Relaxed structures: amorphous Ge31As27Te34.4Se7.6

A learned potential made each cell by melting and quenching, and set its density. DFT then relaxed only the atoms.

A cell of the glass (As22Ge25Se6Te28), relaxed in r2SCAN-D3:
81
Lattice="13.5423 0 0 0 13.5423 0 0 0 13.5423" pbc="T T T"
Te 13.3 6.72 0.168
Ge 5.929 3.888 0.258
Te 12.409 11.368 0.312
Te 7.117 11.76 0.284
As 8.313 3.241 0.426
As 5.079 1.523 0.631
Se 2.166 3.976 0.679
Ge 2.027 7.869 1.2
As 10.802 13.295 1.227
Ge 13.282 4.324 1.299
Te 3.634 11.386 1.676
Te 0.685 0.757 1.767
Ge 2.969 2.028 1.876
As 5.619 5.444 2.143
Ge 3.141 5.758 2.109
As 7.79 8.37 2.139
As 9.875 9.754 2.062
As 8.862 11.991 2.219
Te 6.747 1.547 2.664
Te 9.059 6.423 3.425
Te 0.706 8.655 3.352
Te 10.28 2.697 3.606
Ge 1.927 10.918 3.559
As 5.965 3.749 3.923
Te 12.642 4.115 3.889
Ge 0.423 12.831 3.928
Ge 3.675 2.94 4.041
Se 11.691 12.335 4.236
As 6.971 9.466 4.268
Te 2.357 5.114 4.542
Te 4.601 8.46 4.606
Te 5.259 12.742 5.105
Ge 3.565 10.764 5.436
Ge 11.212 0.942 5.527
Ge 8.143 7.673 5.514
Ge 3.522 1.092 5.618
As 12.209 8.215 5.952
Te 1.036 0.563 6.129
Se 8.962 0.192 6.349
Te 9.948 9.55 6.313
Se 0.029 10.061 6.622
As 10.208 5.568 7.164
As 6.771 6.607 7.296
Se 4.216 2.33 7.519
Se 11.449 3.556 7.646
Ge 13.46 4.977 7.695
Te 3.01 6.91 7.797
As 11.927 7.049 8.144
As 3.019 10.95 8.101
Te 6.561 9.012 8.184
Ge 9.556 0.258 8.648
Ge 12.495 11.016 8.612
Te 12.15 0.054 8.84
As 4.642 12.568 8.917
As 2.963 0.859 9.017
Ge 8.468 5.597 8.988
Ge 10.447 9.425 9.029
Ge 4.071 8.948 9.071
Te 8.582 11.472 9.65
Te 8.527 2.465 9.789
Ge 2.943 5.253 9.811
Ge 1.084 10.862 9.805
As 0.79 4.044 9.91
As 5.089 3.964 9.952
Te 9.219 7.46 10.727
Te 0.695 8.532 10.812
As 12.955 5.793 10.873
Te 3.766 2.082 11.216
Ge 11.061 4.127 11.322
Ge 4.396 12.394 11.425
Te 1.678 12.721 11.573
Te 4.593 9.703 11.661
As 5.747 5.409 11.862
Te 3.353 6.482 12.039
Ge 7.979 1.364 12.248
Ge 9.2 11.569 12.253
As 10.228 0.211 12.423
Te 9.429 5.509 12.975
Te 12.27 2.621 13.147
As 10.548 9.67 13.226
Ge 2.257 10.098 13.156

A cell of the glass (As22Ge25Se6Te28), relaxed in r2SCAN-D3:
81
Lattice="13.5423 0 0 0 13.5423 0 0 0 13.5423" pbc="T T T"
Te 6.627 3.883 0.078
Te 11.214 4.601 0.323
As 12.114 10.315 0.533
As 0.794 7.171 0.823
As 5.749 10.098 0.938
Ge 6.755 12.393 0.892
Ge 9.234 1.261 1.458
Ge 3.215 3.974 1.652
Te 8.887 7.362 1.808
Ge 12.998 12.75 1.929
As 5.443 0.687 2.005
Ge 12.965 5.536 2.034
Ge 0.148 9.214 2.02
Ge 2.201 10.549 2.018
Te 3.022 6.651 2.079
As 7.204 2.443 2.25
Te 9.038 12.3 2.169
Se 1.865 12.875 2.363
Se 11.008 2.477 2.612
Te 0.783 3.397 2.639
As 6.241 9.886 3.333
Te 6.577 7.261 3.51
Ge 3.814 9.8 3.935
Te 11.939 0.485 4.126
Te 11.59 6.458 4.079
Te 12.934 8.826 4.473
As 2.509 1.755 4.735
Ge 1.907 6.319 4.822
Te 5.627 3.756 5.109
Te 9.913 10.727 5.319
As 7.991 0.797 5.419
Se 3.751 7.922 5.486
Ge 0.266 1.739 5.706
Ge 3.024 4.036 5.707
As 8.193 6.783 5.673
As 7.654 11.959 5.937
Te 4.003 11.331 6.118
Ge 5.86 1.558 6.439
Ge 3.558 0.41 6.497
Se 13.157 3.775 6.475
As 8.838 8.879 6.879
As 9.724 1.326 7.104
Te 9.774 3.929 7.166
Te 0.005 13.27 7.337
As 10.969 7.703 7.62
Ge 1.661 10.383 7.598
Te 6.543 6.602 7.685
Te 0.77 6.639 7.855
As 12.099 9.857 8.165
Te 3.461 3.765 8.301
Ge 7.954 12.096 8.383
As 2.176 0.377 8.639
Ge 7.808 4.543 8.809
Te 6.39 2.188 9.041
As 8.628 0.813 9.244
As 1.987 8.434 9.319
Ge 1.365 4.709 9.532
Te 6.171 10.729 9.523
Te 10.283 11.208 9.485
Se 2.538 11.68 9.472
As 10.188 7.109 9.923
Te 12.821 3.268 10.155
As 8.532 9.033 10.196
Ge 13.346 9.14 10.275
Ge 8.692 5.288 11.147
As 12.196 7.182 11.292
Se 2.407 5.728 11.419
Te 13.423 13.154 11.391
Te 6.631 7.183 11.48
Te 6.486 13.271 11.982
Te 3.002 1.634 12.066
Ge 0.208 10.707 12.217
As 9.287 9.942 12.361
Te 10.079 1.093 12.581
Ge 13.224 3.199 12.784
Ge 2.068 3.926 12.972
Te 2.7 10.166 12.994
As 10.931 8.264 13.148
Ge 5.279 1.639 13.259
Ge 12.555 0.888 13.508
Ge 7.542 8.643 13.515

A cell of the glass (As22Ge25Se6Te28), relaxed in r2SCAN-D3:
81
Lattice="13.5423 0 0 0 13.5423 0 0 0 13.5423" pbc="T T T"
Te 11.363 1.927 0.121
Ge 2.368 0.132 0.6
Ge 13.431 3.575 0.605
Ge 2.247 2.589 0.674
Te 9.766 10.235 0.966
Se 4.727 13.205 1.015
Ge 4.411 10.775 1.331
Te 3.073 6.486 1.528
As 1.994 10.327 1.672
As 6.703 7.619 1.914
Te 12.743 13.109 2.022
Te 8.513 0.107 2.358
As 9.452 3.923 2.413
Ge 5.412 5.425 2.408
As 11.315 6.916 2.38
As 7.35 2.468 2.485
As 8.882 6.41 2.507
As 1.669 12.589 2.67
As 11.417 9.376 2.814
Te 3.281 2.762 3.078
Te 13.07 4.127 3.135
As 5.873 10.439 3.295
Ge 1.979 5.039 3.412
As 2.142 8.952 3.719
Ge 12.141 1.112 4.26
Ge 4.45 8.938 4.613
Te 5.009 12.723 4.579
Ge 9.962 9.275 4.891
Se 10.827 12.506 4.918
Ge 8.38 13.101 4.941
Te 8.7 6.911 5.037
Te 5.062 6.353 5.244
As 7.93 10.637 5.213
Te 0.747 0.341 5.709
Ge 2.401 6.076 5.665
As 1.742 10.23 5.871
Te 5.273 2.427 6.029
Te 8.971 3.268 6.313
As 0.789 7.997 6.284
Ge 7.523 1.125 6.933
Se 11.257 9.401 6.944
As 3.925 9.596 6.947
Ge 5.16 11.746 7.03
Te 11.546 5.673 7.097
Ge 11.084 11.824 7.193
Te 1.879 4.12 7.344
As 11.283 3.066 7.591
Ge 7.575 10.991 7.587
Te 13.103 13.183 8.139
As 7.798 6.608 8.289
Te 3.612 13.393 8.451
Se 9.255 12.473 8.572
Ge 4.723 2.539 8.711
Ge 0.05 5.516 8.65
Te 1.099 7.887 8.894
Te 5.418 5.598 9.008
Te 6.795 8.934 8.974
Te 7.229 1.933 9.866
As 10.713 3.074 10.063
Ge 12.996 10.084 10.187
Te 10.46 9.162 10.31
Te 9.004 5.941 10.535
Te 0.87 2.272 10.713
Ge 12.795 4.299 10.662
Ge 12.046 0.995 10.772
Ge 6.916 4.377 10.802
Te 3.844 9.929 10.806
Ge 3.888 12.544 11.013
Te 7.446 11.69 12.063
Se 1.698 12.701 12.085
Ge 5.837 0.287 12.236
Te 3.745 3.281 12.154
Se 13.469 9.631 12.544
As 13.34 5.629 12.735
Ge 11.233 8.908 12.757
Ge 5.555 10.054 12.759
Te 6.357 7.585 12.893
As 6.003 4.257 13.164
As 7.48 2.274 13.536
As 9.476 3.873 13.454
As 11.125 6.519 13.485

A cell of the glass (As22Ge25Se6Te28), relaxed in r2SCAN-D3:
81
Lattice="13.5423 0 0 0 13.5423 0 0 0 13.5423" pbc="T T T"
Te 11.148 2.429 0.007
As 2.62 8.003 0.226
As 2.19 1.826 0.652
As 1.015 4.137 0.772
As 2.935 5.607 0.794
As 11.261 12.191 0.928
Te 1.371 11.644 1.145
Ge 0.574 9.122 1.179
As 10.607 9.825 1.262
Ge 9.109 13.372 1.647
Te 6.492 2.402 1.841
Se 9.243 6.25 2.156
Ge 4.006 1.646 2.384
Te 7.672 11.229 2.5
Ge 9.959 4.037 2.911
As 12.267 8.892 2.874
Te 4.095 12.697 3.115
Ge 0.651 3.818 3.18
Ge 3.375 6.154 3.173
Se 5.739 5.865 3.289
Te 13.424 1.387 3.402
Se 4.816 9.471 3.585
As 2.713 8.417 3.98
Te 12.144 5.052 4.318
Ge 6.66 2.751 4.407
Ge 4.041 2.922 4.496
Ge 6.137 7.766 4.657
Ge 12.487 10.55 4.729
Te 10.97 12.724 4.727
As 2.34 4.672 4.802
Ge 8.497 11.818 4.807
Te 8.709 8.178 4.883
As 1.261 11.416 4.856
Te 8.564 4.206 5.311
Ge 12.014 2.529 5.509
Se 7.325 0.54 5.602
Ge 5.079 13.079 5.579
As 0.896 13.472 6.235
As 11.784 8.837 6.411
Te 3.316 1.322 6.48
Ge 3.03 8.228 6.513
As 8.217 10.095 6.597
Se 0.409 3.011 7.043
As 5.369 7.679 6.981
Ge 1.801 10.327 7.043
Te 4.823 5.147 7.157
As 1.388 6.765 7.657
Te 5.152 11.507 7.712
As 10.417 10.419 7.75
As 0.076 8.851 8.058
Te 10.789 5.418 8.379
As 1.197 12.279 8.4
Ge 12.557 3.602 8.857
Te 10.885 1.537 9.203
Te 6.459 4.826 9.339
Ge 3.424 12.868 9.275
Te 6.499 1.503 9.626
Te 9.53 8.728 9.601
Ge 11.881 7.336 9.835
As 3.886 1.731 9.88
Ge 2.245 6.308 10.036
Ge 2.884 9.499 9.985
Te 5.45 8.855 10.286
Te 7.073 12.449 10.517
Te 0.91 4.123 10.685
Ge 4.783 6.318 10.686
As 12.495 10.612 11.144
Te 0.671 0.76 11.415
Se 3.301 11.572 11.361
Ge 11.603 0.772 11.542
As 1.494 8.116 11.572
Ge 0.906 11.823 12.13
As 10.718 12.064 12.074
Te 7.87 7.807 12.42
Te 4.251 1.863 12.531
Te 8.817 3.561 12.632
Te 11.958 6.542 12.606
Te 7.576 0.252 12.994
Ge 12.267 9.131 13.108
Te 5.738 6.127 13.161
Ge 9.485 6.01 13.366

A cell of the glass (As22Ge26Se6Te28), relaxed in r2SCAN-D3:
82
Lattice="13.59 0 0 0 13.59 0 0 0 13.59" pbc="T T T"
As 1.731 8.74 0.144
Te 5.179 8.473 0.327
Ge 11.51 3.414 0.409
Ge 10.306 11.123 0.434
Se 11.816 8.139 0.476
As 12.463 1.107 0.572
Ge 7.849 8.134 1.182
Ge 10.428 13.468 1.23
As 6.404 0.412 1.317
As 10.156 9.184 1.942
Ge 5.998 4.825 2.011
Ge 2.403 6.069 2.03
Te 3.406 11.811 2.279
As 0.983 4.033 2.36
Te 12.062 4.823 2.521
Ge 3.985 9.249 2.538
As 1.699 8.355 2.6
Ge 6.12 2.445 2.736
As 7.513 12.428 2.749
Te 8.13 6.02 2.813
Te 12.851 10.765 3.054
Se 4.302 5.718 3.44
Te 3.723 1.766 3.546
Te 9.931 0.47 3.749
Ge 5.429 11.841 3.909
Te 5.708 9.316 4.527
Ge 12.144 12.791 4.56
Te 7.247 2.534 5.102
As 0.291 6.403 5.065
Te 0.432 0.855 5.33
Ge 12.179 9.589 5.351
Te 10.195 7.842 5.527
Ge 4.979 1.462 5.859
As 10.888 3.657 6.153
As 5.059 12.61 6.195
Ge 11.816 5.972 6.331
Te 0.861 8.624 6.38
Te 1.613 4.601 6.452
Se 11.328 11.552 6.453
As 7.451 12.027 6.519
Te 5.759 6.516 6.773
Ge 3.211 6.987 7.445
As 8.414 0.428 7.642
Ge 13.2 0.409 7.787
Te 8.896 4.41 7.754
Ge 4.377 2.631 8.017
As 12.085 2.73 8.094
Te 3.907 9.745 8.514
As 0.238 4.331 8.749
As 12.378 6.327 8.689
Te 2.117 1.043 8.815
Ge 5.588 4.808 8.769
Ge 7.306 11.338 8.887
Te 6.398 1.334 9.286
Se 7.475 8.989 9.395
As 1.537 10.562 9.366
As 5.106 12.421 9.434
Se 9.256 12.614 9.426
Se 3.421 5.779 9.625
As 10.287 5.515 9.718
Ge 10.232 2.991 9.845
Te 11.334 9.623 10.328
Te 1.175 8.276 10.569
Ge 3.906 8.041 10.778
Ge 8.939 9.098 11.277
Ge 1.46 0.565 11.356
Te 6.692 5.971 11.479
Ge 2.058 11.76 11.502
Te 12.385 0.488 11.64
Te 4.634 11.921 12.004
Te 12.938 4.527 12.11
Te 4.804 2.431 12.301
As 8.814 7.014 12.718
Ge 12.21 10.188 12.731
Te 8.052 11.122 12.707
Te 8.471 0.864 13.2
As 2.896 5.892 13.185
As 2.509 1.678 13.337
Te 9.02 3.701 13.261
Ge 5.108 4.909 13.284
Ge 1.456 3.913 13.493
As 0.858 11.035 13.533

A cell of the glass (As22Ge25Se6Te28), relaxed in r2SCAN-D3:
81
Lattice="13.5423 0 0 0 13.5423 0 0 0 13.5423" pbc="T T T"
Ge 6.808 0.703 0.05
Te 2.585 6.212 0.005
As 6.144 4.863 0.071
Ge 2.586 10.504 0.059
As 5.062 2.633 0.254
As 12.067 4.362 0.543
Se 8.833 2.353 0.793
As 1.408 2.085 0.879
As 9.6 9.152 1.063
Te 0.856 12.125 1.435
As 4.509 5.685 1.754
Ge 7.57 4.103 1.947
As 0.618 4.348 1.916
Se 4.244 10.189 1.872
Te 0.716 8.265 2.329
Te 7.302 8.334 2.322
As 4.141 3.257 2.476
Ge 9.436 0.833 2.807
Te 10.744 10.744 2.763
Te 11.06 6.488 3.03
As 6.891 0.717 3.282
Ge 8.505 6.111 3.324
Ge 2.683 9.57 3.496
Te 3.457 0.054 3.786
As 6.259 3.037 3.768
Ge 12.113 8.769 3.792
As 7.341 10.238 4.058
Ge 12.974 3.687 4.195
Te 10.227 3.106 4.274
Ge 2.07 11.622 4.775
Te 3.721 8.063 5.335
Se 0.091 1.667 5.351
Te 13.078 11.82 5.36
Ge 2.484 1.74 5.543
Te 3.389 4.204 5.671
Te 7.32 5.929 5.701
Ge 6.966 13.509 5.679
As 6.086 9.271 5.836
As 13.408 9.172 5.85
Te 9.555 12.918 5.907
Te 13.067 5.541 6.129
As 10.433 1.707 6.565
Ge 5.676 11.577 6.71
Te 9.743 9.424 6.809
Ge 3.187 11.939 6.972
Se 6.402 1.605 7.298
As 9.253 5.881 7.466
Se 2.678 0.629 7.652
Ge 1.484 4.551 7.733
Ge 4.499 6.055 7.87
As 12.058 8.747 7.854
Ge 8.606 2.043 8.182
As 2.229 6.859 8.622
Ge 8.378 7.943 8.552
As 8.057 4.306 8.941
As 5.917 8.566 8.853
Te 12.2 13.073 9.039
Ge 13.088 10.68 9.135
Te 6.299 11.222 9.276
As 9.704 12.215 9.321
Te 2.258 10.85 9.351
Te 4.85 4.347 9.945
Ge 11.552 6.011 10.143
Te 0.317 2.93 10.351
Ge 9.327 1.006 10.468
As 2.683 1.807 10.578
Ge 3.36 6.299 10.795
Te 6.65 0.927 10.889
Te 9.565 7.974 10.903
Te 9.655 4.34 11.034
Ge 10.045 10.648 11.174
Ge 2.114 12.984 11.213
Te 5.143 8.197 11.339
Te 12.63 10.114 11.787
Te 12.726 6.372 12.542
Se 3.897 12.42 12.629
Ge 0.005 12.489 12.634
As 2.886 3.106 12.686
Ge 13.079 2.473 12.842
Te 11.465 0.426 13.016
Te 8.571 11.172 13.262
